Trigonal ZrRuI6 from first principles

The starting structure is a guess, made by putting other elements into another crystal's structure, and relaxing or resizing it with learned potentials.

How was it computed?
Our DFT code relaxed the cell in r2SCAN+rVV10, with our DFT code's soft PAW datasets, plane waves to 500 eV, Gaussian smearing of 0.02 eV. That geometry also served for the hybrid HSE06 (VASP). A copy was also relaxed with rVV10 (our DFT code).

Computing times, on virtual CPUs of a shared AMD EPYC server
Method | k-points | One run
r2SCAN+rVV10 (our DFT code) | 4×4×4 | 59 s on 1 CPU
r2SCAN+rVV10 (VASP) | 4×4×4 | not given
rVV10 (our DFT code) | 4×4×4 | 32 s on 1 CPU
TPSS (Quantum ESPRESSO) | 4×4×4 | not given
TM (VASP) | 4×4×4 | not given
DD-r2SCANH (VASP) | 2×2×2 | not given
HSE06 (VASP) | 2×2×2 | not given
PBEsol+DMFT (w2dynamics) | 6×6×6 | not given
One run is the wall time to compute the 8-atom cell from scratch, at fixed geometry with those k-points, plus any analysis of its bands, orbitals and charges, which differs between methods. One run of DD-r2SCANH (VASP) leaves out the run for its permittivity. DMFT's k-points and times are for primitive cells, which can have fewer atoms, and one run covers its bands and all the iterations of its loop.

Spin-orbit coupling is left out of the properties listed below, though the crystal holds I. The formation energy's elemental references include the I2 molecule.

Where are the atoms?
data_ZrRuI6
_symmetry_space_group_name_H-M 'P31m'
_symmetry_Int_Tables_number 157
_cell_length_a 7.157
_cell_length_b 7.157
_cell_length_c 6.488
_cell_angle_alpha 90
_cell_angle_beta 90
_cell_angle_gamma 120
loop_
_atom_site_label
_atom_site_fract_x
_atom_site_fract_y
_atom_site_fract_z
Zr1 0 0 0.9977
Ru1 0 0 0.5376
I1 0 0.6917 0.2875
I2 0 0.3258 0.7564

What does the calculation predict?
Property | Method and value
Band gap (eV) | r2SCAN+rVV10 gives 1.38, HSE06 gives 2.34, rVV10 gives 1.00
Formation energy (eV/atom) | r2SCAN+rVV10 gives −1.025, rVV10 gives −0.966
Volume per atom (Å³) | r2SCAN+rVV10 gives 35.97, rVV10 gives 36.02
Bulk modulus (GPa) | rVV10 gives 17

In r2SCAN+rVV10 the gap is direct; the valence edge is mainly Ru d; the conduction edge is mainly Zr d and Ru d. LDA in the program GPAW disagrees on the volume per atom, giving 33.12 Å³. Local-orbital rev-vdW-DF2 in the program CP2K has no result, as its relaxation didn't settle in 14 steps. Dynamical mean-field theory (PBEsol+DMFT in w2dynamics; U = 4.8 eV and J = 0.62 eV on Ru d; a static U of 3 eV on I p) describes the paramagnet at 600 K. Such results depend on U and J, and a gap is typically 0.6 eV off. The paramagnet is an insulator, whose states are 71% Ru d just below the gap and 24% just above. It has a gap of about 1.3 eV and no large unscreened d moment.

What is known of its stability?
At 0 K, r2SCAN+rVV10 finds no imaginary vibration at the zone centre.